Relaxed structures from a DFT study of an adlayer of vtms on Al-terminated θ-CuAl2(001)

They can include metastable forms and reference structures, such as a clean host or a free molecule. Learned potentials proposed many of the starting structures, and made any amorphous part.

A slab (Al80C35Cu30H84Si7), relaxed in rev-vdW-DF2 with the first 60 atoms held:
236
Lattice="13.5152 0 0 0 13.5152 0 0 0 27.5" pbc="T T F"
Al 2.275 0.068 6
Al 5.474 0.428 6
Al 13.447 2.275 6
Al 3.131 2.635 6
Al 7.681 2.771 6
Al 10.88 3.131 6
Al 5.338 4.978 6
Al 8.537 5.338 6
Al 13.087 5.474 6
Al 2.771 5.834 6
Al 10.744 7.681 6
Al 0.428 8.041 6
Al 4.978 8.177 6
Al 8.177 8.537 6
Al 2.635 10.384 6
Al 5.834 10.744 6
Al 10.384 10.88 6
Al 0.068 11.24 6
Al 8.041 13.087 6
Al 11.24 13.447 6
Cu 0 0 7.218
Cu 9.461 1.352 7.218
Cu 5.406 2.703 7.218
Cu 1.352 4.055 7.218
Cu 10.812 5.406 7.218
Cu 6.758 6.758 7.218
Cu 2.703 8.109 7.218
Cu 12.164 9.461 7.218
Cu 8.109 10.812 7.218
Cu 4.055 12.164 7.218
Al 3.987 0.924 8.435
Al 7.186 1.284 8.435
Al 11.736 1.419 8.435
Al 1.419 1.779 8.435
Al 9.393 3.627 8.435
Al 12.591 3.987 8.435
Al 3.627 4.122 8.435
Al 6.826 4.482 8.435
Al 1.284 6.33 8.435
Al 4.482 6.69 8.435
Al 9.033 6.826 8.435
Al 12.232 7.186 8.435
Al 6.69 9.033 8.435
Al 9.889 9.393 8.435
Al 0.924 9.529 8.435
Al 4.122 9.889 8.435
Al 12.096 11.736 8.435
Al 1.779 12.096 8.435
Al 6.33 12.232 8.435
Al 9.529 12.591 8.435
Cu 0 0 9.653
Cu 9.461 1.352 9.653
Cu 5.406 2.703 9.653
Cu 1.352 4.055 9.653
Cu 10.812 5.406 9.653
Cu 6.758 6.758 9.653
Cu 2.703 8.109 9.653
Cu 12.164 9.461 9.653
Cu 8.109 10.812 9.653
Cu 4.055 12.164 9.653
Al 7.698 2.842 10.726
Al 0.082 11.215 10.746
Al 5.487 0.43 10.814
Al 13.437 2.3 10.761
Al 3.106 2.567 10.83
Al 10.906 3.134 10.787
Al 8.547 5.388 10.837
Al 13.091 5.473 10.794
Al 2.777 5.851 10.836
Al 10.705 7.665 10.84
Al 0.448 8.037 10.842
Al 4.991 8.226 10.824
Al 2.618 10.357 10.762
Al 8.062 13.081 10.809
Al 2.295 0.05 10.894
Al 5.419 4.987 10.904
Al 8.153 8.545 10.88
Al 5.828 10.707 10.864
Al 10.402 10.908 10.88
Al 11.244 13.375 10.874
Cu 9.499 1.308 12.095
Cu 5.411 2.713 12.119
Cu 1.331 4.131 12.121
Cu 2.646 8.098 12.104
Cu 12.197 9.424 12.122
Cu 8.108 10.82 12.13
Cu 4.054 12.136 12.135
Cu 0.036 13.447 12.062
Cu 10.86 5.327 12.175
Cu 6.792 6.802 12.194
Al 11.834 1.628 12.84
Al 9.194 3.593 12.946
Al 3.661 4.205 12.922
Al 12.421 7.099 12.934
Al 1.337 1.799 12.995
Al 4.486 6.686 12.991
Al 9.886 9.265 12.962
Al 1.709 11.715 12.954
Al 6.378 12.362 13.007
Al 7.232 1.351 13.066
Al 4.006 9.851 13.121
Al 4.27 0.816 13.309
Al 12.476 11.554 13.267
Al 1.458 6.343 13.447
Al 8.916 6.264 13.444
Al 9.201 12.724 13.404
Al 6.712 4.406 13.478
Al 7.047 8.956 13.511
Al 12.867 4.439 13.632
Al 0.809 9.202 13.698
C 12.153 2.122 14.745
C 4.404 5.347 14.735
C 2.078 2.076 14.826
H 2.203 3.171 14.904
C 9.608 8.605 14.856
C 4.765 9.287 14.928
H 13.011 1.478 14.989
H 4.568 8.198 15.011
H 4.382 11.833 15.009
C 11.682 12.203 14.975
C 3.393 1.309 15.063
H 3.648 4.598 15.072
H 6.434 10.653 15.145
C 10.147 12.221 15.124
H 12.09 13.218 15.079
H 11.273 1.607 15.163
C 5.816 4.968 15.215
C 8.998 7.235 15.212
H 10.66 8.668 15.192
H 9.789 11.175 15.214
H 3.992 6.237 15.253
H 11.91 6.407 15.281
C 6.245 9.567 15.285
C 12.348 3.517 15.369
H 11.362 3.999 15.439
H 6.357 5.913 15.397
C 1.462 6.849 15.42
H 9.084 9.422 15.379
H 4.143 1.982 15.508
H 9.629 4.031 15.501
H 7.924 7.357 15.457
C 1.32 8.385 15.536
H 2.347 8.797 15.483
H 0.796 13.229 15.463
H 1.313 1.839 15.582
H 6.04 1.761 15.561
H 1.575 11.649 15.632
H 4.063 9.739 15.655
H 0.565 6.349 15.808
H 12.146 11.624 15.786
H 2.296 6.474 16.036
C 4.521 12.259 16.012
H 5.471 12.806 16.019
H 7.315 13.41 16.034
H 9.454 1.861 16.051
C 1.468 12.64 16.102
H 8.121 4.595 16.174
H 7.555 2.28 16.31
C 11.645 6.551 16.342
Si 3.156 13.462 16.333
C 9.196 4.531 16.378
C 6.471 2.22 16.463
H 11.971 9.713 16.54
H 7.421 11.717 16.511
Si 9.816 6.281 16.61
H 11.895 7.588 16.603
H 1.64 4.282 16.703
H 4.599 11.447 16.734
Si 5.801 3.927 16.831
C 7.729 12.727 16.788
Si 9.576 12.975 16.755
C 9.781 1.309 16.941
H 3.345 3.266 16.91
H 12.289 5.899 16.937
H 12.706 0.76 17.089
H 0.956 12.488 17.063
H 10.804 1.609 17.18
Si 12.927 3.328 17.195
H 9.347 3.887 17.249
H 6.381 6.708 17.174
Si 6.54 9.234 17.159
H 6.292 1.541 17.309
H 4.78 7.473 17.288
Si 0.773 8.944 17.279
H 9.096 8.912 17.306
H 2.627 10.693 17.314
C 12.627 9.832 17.415
H 0.817 1.279 17.537
C 4.066 3.824 17.514
C 13.269 1.516 17.65
C 0.969 4.274 17.565
C 5.834 7.551 17.605
H 12.781 10.908 17.567
H 3.668 4.838 17.679
H 8.546 10.54 17.722
H 9.142 1.624 17.784
H 0.757 5.313 17.824
C 8.298 9.477 17.789
H 7.276 12.981 17.758
C 2.119 10.035 18.025
C 3.333 0.506 18.131
H 4.375 0.795 18.34
H 7.641 5.03 18.31
H 12.078 9.457 18.294
C 10.432 12.289 18.292
H 2.689 1.345 18.424
H 1.497 3.824 18.419
C 6.706 4.479 18.409
C 9.501 6.713 18.432
H 4.569 10.344 18.398
C 5.662 10.349 18.427
H 10.459 11.197 18.366
H 6.006 11.39 18.424
H 11.466 12.661 18.357
H 4.116 3.332 18.498
H 2.871 9.365 18.469
H 10.807 3.323 18.645
C 11.762 3.863 18.597
H 11.559 4.938 18.635
H 13.347 6.936 18.56
C 0.7 7.603 18.612
H 13.026 1.387 18.718
H 1.617 6.998 18.662
H 8.462 6.982 18.656
H 5.854 7.435 18.701
H 10.143 7.54 18.768
H 1.716 10.658 18.84
H 3.089 13.164 18.781
H 8.301 9.227 18.861
H 6.932 3.548 18.959
H 6.027 5.072 19.038
H 9.749 5.83 19.04
H 9.892 12.677 19.172
H 5.954 9.911 19.398
H 12.32 3.616 19.517
H 0.625 8.155 19.566

A slab (Al80C35Cu30H84Si7), relaxed in rev-vdW-DF2 with the first 60 atoms held:
236
Lattice="13.5152 0 0 0 13.5152 0 0 0 27.5" pbc="T T F"
Al 2.275 0.068 6
Al 5.474 0.428 6
Al 13.447 2.275 6
Al 3.131 2.635 6
Al 7.681 2.771 6
Al 10.88 3.131 6
Al 5.338 4.978 6
Al 8.537 5.338 6
Al 13.087 5.474 6
Al 2.771 5.834 6
Al 10.744 7.681 6
Al 0.428 8.041 6
Al 4.978 8.177 6
Al 8.177 8.537 6
Al 2.635 10.384 6
Al 5.834 10.744 6
Al 10.384 10.88 6
Al 0.068 11.24 6
Al 8.041 13.087 6
Al 11.24 13.447 6
Cu 0 0 7.218
Cu 9.461 1.352 7.218
Cu 5.406 2.703 7.218
Cu 1.352 4.055 7.218
Cu 10.812 5.406 7.218
Cu 6.758 6.758 7.218
Cu 2.703 8.109 7.218
Cu 12.164 9.461 7.218
Cu 8.109 10.812 7.218
Cu 4.055 12.164 7.218
Al 3.987 0.924 8.435
Al 7.186 1.284 8.435
Al 11.736 1.419 8.435
Al 1.419 1.779 8.435
Al 9.393 3.627 8.435
Al 12.591 3.987 8.435
Al 3.627 4.122 8.435
Al 6.826 4.482 8.435
Al 1.284 6.33 8.435
Al 4.482 6.69 8.435
Al 9.033 6.826 8.435
Al 12.232 7.186 8.435
Al 6.69 9.033 8.435
Al 9.889 9.393 8.435
Al 0.924 9.529 8.435
Al 4.122 9.889 8.435
Al 12.096 11.736 8.435
Al 1.779 12.096 8.435
Al 6.33 12.232 8.435
Al 9.529 12.591 8.435
Cu 0 0 9.653
Cu 9.461 1.352 9.653
Cu 5.406 2.703 9.653
Cu 1.352 4.055 9.653
Cu 10.812 5.406 9.653
Cu 6.758 6.758 9.653
Cu 2.703 8.109 9.653
Cu 12.164 9.461 9.653
Cu 8.109 10.812 9.653
Cu 4.055 12.164 9.653
Al 2.309 0.123 10.804
Al 13.458 2.288 10.818
Al 3.141 2.632 10.811
Al 7.676 2.783 10.796
Al 10.916 3.135 10.794
Al 8.538 5.362 10.841
Al 13.08 5.468 10.826
Al 2.818 5.847 10.814
Al 0.401 8.025 10.765
Al 8.2 8.506 10.781
Al 2.63 10.38 10.812
Al 5.859 10.702 10.812
Al 10.403 10.893 10.799
Al 8.058 13.102 10.82
Al 11.244 13.441 10.838
Al 5.517 0.433 10.859
Al 5.398 4.99 10.919
Al 10.789 7.641 10.878
Al 5.005 8.15 10.875
Al 0.035 11.246 10.855
Cu 9.446 1.362 12.098
Cu 1.29 4.104 12.13
Cu 10.894 5.393 12.116
Cu 6.801 6.796 12.14
Cu 2.765 8.121 12.137
Cu 8.107 10.728 12.11
Cu 4.138 12.177 12.097
Cu 0.014 13.502 12.108
Cu 5.401 2.64 12.213
Cu 12.168 9.533 12.208
Al 11.825 1.632 12.934
Al 9.251 3.738 12.934
Al 3.615 4.228 12.927
Al 9.849 9.183 12.915
Al 1.558 1.806 12.991
Al 1.069 6.543 12.984
Al 4.411 9.846 12.974
Al 1.879 11.991 12.962
Al 6.552 12.395 12.978
Al 9.75 12.471 12.954
Al 0.958 9.514 13.082
Al 4.51 6.737 13.331
Al 6.637 4.616 13.425
Al 9.045 6.578 13.391
Al 4.308 0.704 13.467
Al 7.395 1.936 13.517
Al 12.816 4.599 13.588
Al 11.948 7.324 13.578
Al 7.254 8.767 13.634
Al 12.777 11.726 13.708
C 12.096 2.248 14.83
C 2.133 1.313 14.888
C 5.164 9.878 14.868
C 10.398 12.491 14.869
C 6.775 13.132 14.879
H 10.402 0.065 15.03
H 1.415 0.495 15.087
H 9.907 9.835 15.142
H 4.961 10.938 15.102
H 8.594 0.735 15.186
C 7.503 0.923 15.23
H 12.967 1.665 15.175
H 11.158 4.136 15.238
C 6.105 5.323 15.246
C 3.577 0.909 15.315
H 11.214 1.763 15.281
C 12.186 3.722 15.287
H 1.922 4.57 15.274
C 5.04 6.428 15.27
C 9.675 6.374 15.308
H 5.75 13.165 15.266
H 3.545 3.837 15.393
C 11.102 6.945 15.417
H 4.383 9.307 15.391
C 6.567 9.466 15.4
H 7.208 10.37 15.382
H 2.998 11.208 15.407
C 11.72 11.901 15.427
H 9.515 12.113 15.427
H 7.246 12.262 15.379
H 1.78 2.19 15.456
H 1.609 7.351 15.528
H 11.586 10.812 15.527
H 9.639 5.319 15.612
H 5.501 7.389 15.551
H 4.102 1.812 15.668
H 7.055 5.691 15.667
H 11.79 6.15 15.743
H 13.294 9.351 15.726
H 8.187 3.866 15.838
C 2.804 4.465 15.925
H 5.821 4.454 15.856
H 8.945 6.896 15.945
H 2.914 8.469 15.892
H 1.475 11.97 15.893
H 8.86 8.905 16.204
C 9.797 9.473 16.179
C 2.489 11.721 16.236
C 2.414 7.561 16.251
H 9.587 2.959 16.442
H 0.392 6.111 16.401
Si 3.605 6.104 16.417
C 8.555 3.257 16.674
Si 11.184 8.317 16.684
C 12.897 9.093 16.722
H 5.164 3.03 16.794
H 2.503 3.888 16.811
H 9.683 10.355 16.811
H 5.572 11.679 16.848
Si 3.526 13.205 16.777
Si 7.41 1.795 16.91
H 2.377 10.986 17.048
H 10.188 0.813 17.071
H 0.607 1.921 17.094
Si 12.7 4.027 17.112
H 11.834 1.465 17.16
H 1.944 7.804 17.212
H 0.071 8.367 17.168
C 0.087 5.659 17.35
Si 6.521 9.062 17.298
H 12.938 9.994 17.344
Si 11.893 12.482 17.258
C 5.145 12.499 17.429
C 11.175 0.678 17.524
C 5.793 2.53 17.537
H 6.643 6.529 17.521
H 0.751 13.213 17.478
H 5.922 13.259 17.542
H 8.575 3.896 17.569
H 4.109 8.377 17.728
H 4.268 10.133 17.719
H 7.767 11.242 17.703
C 0.312 2.687 17.821
H 8.242 7.267 17.757
H 12.963 6.375 17.878
C 7.167 7.402 17.926
H 10.503 4.873 18.002
H 0.988 5.513 17.963
C 4.771 9.202 17.995
C 0.073 12.566 18.038
H 5.177 1.789 18.054
H 8.485 13.337 18.14
H 1.229 3.147 18.218
C 4.038 5.802 18.237
H 0.562 11.594 18.182
H 2.078 1.173 18.322
H 6.086 3.285 18.287
C 11.252 4.136 18.32
H 4.632 4.883 18.335
C 7.501 10.351 18.289
C 2.901 0.461 18.392
C 7.995 0.768 18.405
H 4.928 12.118 18.44
H 10.746 3.179 18.49
H 10.23 6.826 18.497
C 10.797 7.765 18.462
H 9.836 11.557 18.453
H 11.06 0.812 18.611
C 10.925 11.491 18.553
H 13.334 2.173 18.658
H 4.579 6.61 18.741
H 8.424 9.915 18.691
H 11.203 10.436 18.654
H 3.096 5.636 18.788
H 3.736 0.966 18.9
H 8.716 1.359 18.99
H 7.017 7.407 19.02
H 10.195 8.525 18.982
H 13.452 13.02 19.034
H 7.154 0.527 19.071
H 11.714 7.617 19.052
H 4.875 9.192 19.094
H 6.898 10.695 19.143
H 2.581 13.154 19.053
H 11.67 4.478 19.283
H 11.18 11.984 19.507

A slab (Al80C35Cu30H84Si7), relaxed in rev-vdW-DF2 with the first 60 atoms held:
236
Lattice="13.5152 0 0 0 13.5152 0 0 0 27.5" pbc="T T F"
Al 2.275 0.068 6
Al 5.474 0.428 6
Al 13.447 2.275 6
Al 3.131 2.635 6
Al 7.681 2.771 6
Al 10.88 3.131 6
Al 5.338 4.978 6
Al 8.537 5.338 6
Al 13.087 5.474 6
Al 2.771 5.834 6
Al 10.744 7.681 6
Al 0.428 8.041 6
Al 4.978 8.177 6
Al 8.177 8.537 6
Al 2.635 10.384 6
Al 5.834 10.744 6
Al 10.384 10.88 6
Al 0.068 11.24 6
Al 8.041 13.087 6
Al 11.24 13.447 6
Cu 0 0 7.218
Cu 9.461 1.352 7.218
Cu 5.406 2.703 7.218
Cu 1.352 4.055 7.218
Cu 10.812 5.406 7.218
Cu 6.758 6.758 7.218
Cu 2.703 8.109 7.218
Cu 12.164 9.461 7.218
Cu 8.109 10.812 7.218
Cu 4.055 12.164 7.218
Al 3.987 0.924 8.435
Al 7.186 1.284 8.435
Al 11.736 1.419 8.435
Al 1.419 1.779 8.435
Al 9.393 3.627 8.435
Al 12.591 3.987 8.435
Al 3.627 4.122 8.435
Al 6.826 4.482 8.435
Al 1.284 6.33 8.435
Al 4.482 6.69 8.435
Al 9.033 6.826 8.435
Al 12.232 7.186 8.435
Al 6.69 9.033 8.435
Al 9.889 9.393 8.435
Al 0.924 9.529 8.435
Al 4.122 9.889 8.435
Al 12.096 11.736 8.435
Al 1.779 12.096 8.435
Al 6.33 12.232 8.435
Al 9.529 12.591 8.435
Cu 0 0 9.653
Cu 9.461 1.352 9.653
Cu 5.406 2.703 9.653
Cu 1.352 4.055 9.653
Cu 10.812 5.406 9.653
Cu 6.758 6.758 9.653
Cu 2.703 8.109 9.653
Cu 12.164 9.461 9.653
Cu 8.109 10.812 9.653
Cu 4.055 12.164 9.653
Al 2.576 10.394 10.722
Al 0.044 11.245 10.748
Al 2.311 0.134 10.844
Al 5.494 0.437 10.797
Al 13.441 2.318 10.784
Al 10.904 3.112 10.769
Al 8.526 5.313 10.826
Al 13.122 5.513 10.788
Al 10.727 7.66 10.835
Al 4.954 8.117 10.844
Al 8.195 8.504 10.798
Al 5.802 10.713 10.778
Al 8.055 13.09 10.804
Al 3.155 2.667 10.893
Al 7.673 2.722 10.923
Al 5.343 4.981 10.861
Al 2.783 5.885 10.901
Al 0.465 8.091 10.909
Al 10.395 10.928 10.907
Al 11.238 13.413 10.92
Cu 0.054 0.024 12.057
Cu 5.443 2.646 12.141
Cu 1.36 4.171 12.12
Cu 10.919 5.339 12.147
Cu 2.68 8.192 12.139
Cu 12.141 9.472 12.14
Cu 8.081 10.843 12.073
Cu 4.058 12.233 12.109
Cu 9.431 1.24 12.216
Cu 6.754 6.747 12.15
Al 11.828 1.679 12.917
Al 9.789 9.211 12.932
Al 1.728 11.799 12.913
Al 1.457 1.835 12.976
Al 9.399 3.571 12.979
Al 3.742 4.286 13.023
Al 12.377 7.147 12.956
Al 6.582 9.136 12.962
Al 6.426 12.446 13.011
Al 4.068 10.019 13.063
Al 6.81 4.443 13.206
Al 12.514 11.645 13.246
Al 4.433 0.779 13.418
Al 8.941 6.218 13.432
Al 1.449 6.461 13.407
Al 9.18 12.6 13.469
Al 12.948 4.486 13.639
Al 4.601 7.397 13.573
Al 0.745 9.343 13.677
Al 7.245 1.527 13.819
C 2.205 1.945 14.82
C 12.11 2.243 14.839
C 9.282 8.635 14.79
H 10.118 10.739 14.841
C 3.848 5.006 14.915
C 11.664 12.235 14.94
H 2.353 3.024 14.965
H 5.751 6.016 15.036
H 11.783 13.324 15.019
C 3.49 1.145 15.139
H 12.9 1.527 15.118
H 11.694 6.285 15.113
H 8.503 9.362 15.068
C 10.194 11.813 15.063
C 6.848 4.018 15.19
H 2.799 5.154 15.199
C 4.688 6.265 15.227
C 8.848 7.199 15.161
H 0.831 13.11 15.224
H 11.176 1.851 15.281
C 12.432 3.648 15.413
C 1.452 7.073 15.357
H 7.766 7.186 15.383
H 10.175 8.934 15.371
H 1.374 1.687 15.501
H 4.152 4.126 15.511
H 5.81 4.097 15.505
H 11.468 4.174 15.541
C 1.269 8.594 15.521
H 2.288 9.039 15.457
H 4.228 1.798 15.641
C 7.384 2.644 15.583
H 3.967 11.113 15.563
H 8.485 2.719 15.68
H 7.398 4.84 15.672
H 1.445 11.503 15.664
H 12.276 11.815 15.75
H 5.277 12.293 15.664
H 0.606 6.526 15.799
H 2.355 6.749 15.885
H 11.955 7.863 15.897
H 8.859 0.899 16
H 7.193 11.191 15.979
C 1.395 12.554 15.988
C 11.629 6.827 16.071
H 5.846 9.091 16.17
C 4.383 11.921 16.186
H 4.103 9.268 16.425
Si 3.102 13.28 16.351
H 10.494 0.725 16.647
Si 9.855 6.708 16.661
H 6.663 13.318 16.738
C 9.44 0.458 16.814
H 9.979 4.186 16.765
H 12.344 6.357 16.751
C 5.013 8.825 16.842
H 11.903 9.877 16.77
Si 9.428 12.112 16.769
C 7.84 11.1 16.865
H 0.795 12.574 16.909
H 2.14 3.235 16.99
H 1.651 4.933 17.005
Si 4.849 6.972 16.997
H 8.136 10.042 16.951
H 13.395 0.891 17.132
H 4.709 11.481 17.136
Si 13.15 3.453 17.199
H 8.385 4.801 17.207
H 4.215 2.661 17.287
C 9.455 4.997 17.29
H 7.317 6.79 17.334
Si 0.718 9.034 17.307
Si 6.738 2.219 17.36
C 1.432 3.946 17.429
H 12.946 11.179 17.383
C 12.716 10.112 17.473
H 5.122 4.146 17.596
C 6.495 0.38 17.652
H 2.534 10.77 17.696
H 9.143 0.895 17.77
C 12.958 1.661 17.779
C 5.102 3.068 17.782
H 9.999 8.932 17.799
H 5.209 9.3 17.816
H 7.238 11.335 17.752
H 11.893 1.421 17.916
C 6.429 6.484 17.892
H 5.486 0.153 18.01
H 2.524 6.839 18.019
C 2.896 0.371 18.134
H 6.522 5.421 18.139
H 0.555 6.561 18.079
C 9.695 7.921 18.1
H 2.119 1.148 18.174
C 3.54 6.532 18.267
C 2.075 9.949 18.258
H 7.196 0.012 18.413
H 9.708 4.929 18.354
C 0.281 7.56 18.432
C 10.271 11.762 18.427
H 1.641 3.998 18.51
H 12 5.375 18.518
H 3.529 5.453 18.473
H 8.685 7.979 18.527
H 12.329 9.954 18.489
H 11.253 12.244 18.528
H 3.79 0.778 18.616
C 12.254 4.317 18.632
H 12.714 7.56 18.623
H 2.876 9.274 18.584
H 8.896 2.688 18.697
H 10.355 10.712 18.721
H 2.539 13.038 18.74
H 13.436 1.578 18.769
C 7.813 2.797 18.825
H 6.433 7.043 18.844
H 4.951 2.931 18.868
H 11.34 3.768 18.896
H 10.377 7.603 18.907
H 7.615 3.839 19.11
H 3.826 7.043 19.203
H 1.613 10.379 19.164
H 9.596 12.249 19.154
H 0.781 7.71 19.402
H 12.94 4.239 19.492
H 7.507 2.166 19.677

A slab (Al80C40Cu30H96Si8), relaxed in rev-vdW-DF2 with the first 60 atoms held:
254
Lattice="13.5152 0 0 0 13.5152 0 0 0 27.5" pbc="T T F"
Al 2.275 0.068 6
Al 5.474 0.428 6
Al 13.447 2.275 6
Al 3.131 2.635 6
Al 7.681 2.771 6
Al 10.88 3.131 6
Al 5.338 4.978 6
Al 8.537 5.338 6
Al 13.087 5.474 6
Al 2.771 5.834 6
Al 10.744 7.681 6
Al 0.428 8.041 6
Al 4.978 8.177 6
Al 8.177 8.537 6
Al 2.635 10.384 6
Al 5.834 10.744 6
Al 10.384 10.88 6
Al 0.068 11.24 6
Al 8.041 13.087 6
Al 11.24 13.447 6
Cu 0 0 7.218
Cu 9.461 1.352 7.218
Cu 5.406 2.703 7.218
Cu 1.352 4.055 7.218
Cu 10.812 5.406 7.218
Cu 6.758 6.758 7.218
Cu 2.703 8.109 7.218
Cu 12.164 9.461 7.218
Cu 8.109 10.812 7.218
Cu 4.055 12.164 7.218
Al 3.987 0.924 8.435
Al 7.186 1.284 8.435
Al 11.736 1.419 8.435
Al 1.419 1.779 8.435
Al 9.393 3.627 8.435
Al 12.591 3.987 8.435
Al 3.627 4.122 8.435
Al 6.826 4.482 8.435
Al 1.284 6.33 8.435
Al 4.482 6.69 8.435
Al 9.033 6.826 8.435
Al 12.232 7.186 8.435
Al 6.69 9.033 8.435
Al 9.889 9.393 8.435
Al 0.924 9.529 8.435
Al 4.122 9.889 8.435
Al 12.096 11.736 8.435
Al 1.779 12.096 8.435
Al 6.33 12.232 8.435
Al 9.529 12.591 8.435
Cu 0 0 9.653
Cu 9.461 1.352 9.653
Cu 5.406 2.703 9.653
Cu 1.352 4.055 9.653
Cu 10.812 5.406 9.653
Cu 6.758 6.758 9.653
Cu 2.703 8.109 9.653
Cu 12.164 9.461 9.653
Cu 8.109 10.812 9.653
Cu 4.055 12.164 9.653
Al 8.525 5.328 10.745
Al 2.578 10.398 10.746
Al 10.428 10.98 10.727
Al 2.296 0.083 10.783
Al 13.464 2.282 10.786
Al 3.163 2.613 10.753
Al 7.689 2.763 10.795
Al 10.957 3.141 10.755
Al 5.331 4.964 10.808
Al 13.111 5.507 10.809
Al 2.846 5.82 10.758
Al 10.668 7.682 10.755
Al 8.147 8.526 10.815
Al 11.288 13.483 10.825
Al 5.502 0.425 10.859
Al 0.459 8.135 10.905
Al 4.992 8.251 10.855
Al 0.028 11.264 10.853
Al 8.024 13.143 10.908
Al 5.851 10.849 10.956
Cu 9.552 1.383 12.071
Cu 1.317 4.054 12.081
Cu 6.652 6.748 12.061
Cu 2.751 8.104 12.082
Cu 8.123 10.91 12.132
Cu 4.096 12.281 12.136
Cu 5.418 2.611 12.186
Cu 10.91 5.388 12.185
Cu 0.003 13.5 12.158
Cu 12.203 9.585 12.276
Al 1.704 1.756 12.83
Al 9.847 9.329 12.849
Al 9.369 3.669 12.948
Al 3.669 4.203 12.906
Al 1.317 6.34 12.917
Al 12.282 7.232 12.918
Al 1.793 11.897 12.942
Al 9.848 12.528 12.93
Al 11.911 1.725 12.957
Al 6.916 4.497 12.994
Al 6.729 9.084 13.033
Al 3.987 9.984 13.048
Al 8.909 6.665 13.139
Al 7.368 1.556 13.293
Al 4.514 6.985 13.458
Al 0.985 9.38 13.455
Al 4.31 0.754 13.569
Al 12.897 4.252 13.642
Al 6.321 12.062 13.584
Al 12.709 11.669 13.782
C 2.334 1.443 14.732
H 10.976 0.294 14.766
C 3.669 4.957 14.784
C 0.513 6.902 14.754
C 8.723 7.984 14.78
C 7.278 8.422 14.826
C 10.592 12.78 14.807
C 7.072 0.082 14.886
H 1.595 0.643 14.908
C 12.439 2.386 14.919
H 9.421 8.864 14.854
H 8.985 1.071 15.029
H 2.606 5.177 14.968
H 10.524 5.598 15.031
H 12.965 6.909 15.049
H 6.647 7.543 15.011
C 4.656 9.99 14.956
H 13.314 1.746 15.097
H 1.906 2.381 15.146
H 2.278 8.077 15.145
C 1.181 8.205 15.143
H 8.512 10.732 15.105
C 7.922 1.294 15.18
H 9.144 3.973 15.179
H 5.085 9.027 15.245
H 7.612 12.685 15.194
H 11.563 1.84 15.31
H 3.858 4.011 15.332
H 5.612 5.771 15.254
H 0.859 5.994 15.289
C 4.562 6.117 15.297
H 11.24 7.179 15.274
C 5.521 11.197 15.3
H 6.122 0.138 15.428
C 3.673 1.067 15.434
H 5.888 3.529 15.431
H 9.641 12.866 15.361
H 11.535 4.186 15.503
H 3.686 10.018 15.474
H 11.174 10.851 15.499
C 11.604 11.866 15.521
H 4.821 12.033 15.502
H 4.216 2.015 15.582
C 12.557 3.786 15.578
H 7.083 9.126 15.64
H 11.841 9.1 15.62
H 2.104 10.821 15.56
C 10.752 6.345 15.798
H 7.545 5.313 15.878
H 10.129 2.767 16.053
H 0.581 11.544 16.065
C 9.304 3.482 16.156
C 8.458 10.812 16.202
Si 9.184 7.095 16.393
C 1.362 10.836 16.369
C 6.12 3.275 16.477
H 11.445 5.942 16.528
H 9.131 11.608 16.51
Si 7.796 2.481 16.599
C 12.263 9.046 16.633
H 8.857 9.889 16.636
C 7.766 5.965 16.731
Si 0.614 9.143 16.672
H 0.949 13.253 16.673
H 5.398 2.525 16.814
Si 6.706 11.164 16.812
H 9.605 4.246 16.866
H 1.8 5.588 16.94
H 6.893 6.602 16.902
H 0.981 1.475 16.952
H 3.032 8.769 16.981
H 5.98 4.16 17.099
Si 4.152 6.513 17.146
H 11.996 8.083 17.076
Si 3.257 0.501 17.235
H 10.614 1.039 17.172
H 12.385 1.242 17.171
H 0.03 6.548 17.23
H 4.762 8.884 17.223
C 1.386 0.523 17.297
H 11.792 9.812 17.256
H 1.855 11.22 17.26
H 2.998 4.38 17.403
H 3.921 11.511 17.425
Si 11.678 12.336 17.428
H 7.744 13.334 17.427
H 6 0.019 17.461
Si 12.778 4.092 17.507
C 3.874 8.323 17.511
C 11.557 0.679 17.607
C 2.689 5.424 17.555
H 7.908 5.354 17.631
C 6.809 12.834 17.698
C 13.084 5.907 17.983
H 1.536 3.05 18.137
C 9.427 7.96 18.052
H 10.126 8.8 18.073
H 6.548 8.925 18.072
C 3.734 12.373 18.073
H 1.054 0.362 18.33
H 3.721 2.791 18.315
H 12.151 6.383 18.314
C 6.481 9.996 18.292
H 9.271 12.383 18.333
C 8.017 2.099 18.447
H 0.525 11.766 18.419
C 3.867 1.729 18.549
H 10.684 2.904 18.486
H 10.523 4.674 18.52
H 8.475 8.279 18.492
C 1.003 8.669 18.484
H 9.956 10.758 18.545
C 10.195 11.829 18.526
C 0.539 3.176 18.559
C 11.234 3.839 18.601
H 2.407 5.533 18.612
C 5.276 6.089 18.64
H 1.556 7.734 18.604
H 3.728 8.463 18.591
H 11.526 0.9 18.686
H 8.866 1.443 18.685
H 5.653 5.061 18.709
H 9.84 7.175 18.713
C 12.986 11.743 18.68
H 2.888 12.119 18.736
H 4.602 12.51 18.726
H 4.93 1.585 18.79
H 6.115 6.778 18.8
H 6.816 12.69 18.79
H 7.119 1.668 18.908
H 0.165 2.201 18.89
H 8.209 3.07 18.937
H 0.235 5.902 18.856
H 5.554 10.179 18.852
H 0.056 8.565 19.036
H 1.588 9.469 18.96
H 7.327 10.254 18.952
H 12.74 10.736 19.045
H 3.297 1.512 19.468
H 0.64 3.807 19.458
H 4.588 6.231 19.492
H 10.523 12.105 19.542
H 12.846 12.425 19.536
H 11.631 3.868 19.631
